Relaxed structures: GaAs0.625Sb0.375/AlAs on In0.375Al0.625As(001)

Each layer is strained to the substrate's lattice, and an alloy is one quasirandom cell.

A superlattice of the two layers (Al24As41Ga24Sb7), relaxed in r2SCAN:
96
Lattice="8.235 0 0 0 8.235 0 0 0 33.9872" pbc="T T T"
Ga 0 0.021 0.761
Ga 0 4.094 0.794
Ga 4.117 4.118 0.824
Ga 4.117 8.233 0.793
As 2.043 0.013 2.156
As 6.192 0.013 2.156
As 2.044 4.104 2.205
As 6.191 4.104 2.205
Ga 1.982 6.2 3.538
Ga 6.253 6.2 3.537
Ga 2.053 2.034 3.596
Ga 6.182 2.034 3.596
As 0 2.027 4.991
As 4.117 2.01 4.994
As 0 6.217 4.99
Sb 4.117 6.204 5.048
Ga 0 4.12 6.302
Ga 4.117 3.987 6.419
Ga 0 0.011 6.467
Ga 4.117 0.11 6.578
As 2.025 0.048 7.936
As 6.21 0.048 7.936
Sb 2.022 4.088 7.938
Sb 6.213 4.088 7.938
Ga 2.058 6.285 9.366
Ga 6.177 6.285 9.366
Ga 1.949 1.967 9.482
Ga 6.286 1.967 9.482
As 0 2.013 10.971
Sb 4.117 2.019 10.97
Sb 0 6.209 10.958
Sb 4.117 6.217 10.968
Ga 0 4.009 12.419
Ga 0 0.097 12.492
Ga 4.117 4.112 12.527
Ga 4.117 0.004 12.606
As 2.02 0.032 13.924
As 6.215 0.032 13.924
As 2.021 4.083 13.872
As 6.214 4.083 13.872
Ga 1.946 6.165 15.234
Ga 6.289 6.165 15.234
Ga 2.049 2.068 15.341
Ga 6.186 2.068 15.341
As 0 2.066 16.747
As 4.117 2.066 16.735
As 0 6.167 16.74
Sb 4.117 6.167 16.692
Al 0 0.005 18.123
Al 0 4.111 18.137
Al 4.117 0.09 18.193
Al 4.117 4.025 18.209
As 2.041 0.014 19.546
As 6.194 0.014 19.546
As 2.04 4.101 19.557
As 6.195 4.101 19.557
Al 2.058 6.177 20.922
Al 6.177 6.177 20.922
Al 2.038 2.055 20.952
Al 6.197 2.055 20.952
As 4.117 2.056 22.313
As 0 6.176 22.312
As 4.117 6.176 22.308
As 0 2.056 22.35
Al 0 4.124 23.711
Al 4.117 4.117 23.698
Al 0 8.226 23.713
Al 4.117 8.233 23.7
As 2.062 4.119 25.089
As 6.173 4.119 25.089
As 2.062 8.231 25.089
As 6.173 8.231 25.089
Al 2.059 2.057 26.472
Al 6.175 2.057 26.472
Al 2.06 6.175 26.475
Al 6.174 6.175 26.475
As 0 2.056 27.857
As 4.117 2.056 27.858
As 0 6.176 27.859
As 4.117 6.176 27.857
Al 0 4.116 29.242
Al 4.117 4.119 29.238
Al 0 8.234 29.248
Al 4.117 8.231 29.244
As 2.062 4.119 30.622
As 6.173 4.119 30.622
As 2.062 8.231 30.632
As 6.173 8.231 30.632
Al 2.069 2.063 32.004
Al 6.166 2.063 32.004
Al 2.058 6.17 32.018
Al 6.177 6.17 32.018
As 0 2.066 33.357
As 4.117 2.066 33.399
As 0 6.167 33.397
As 4.117 6.168 33.4
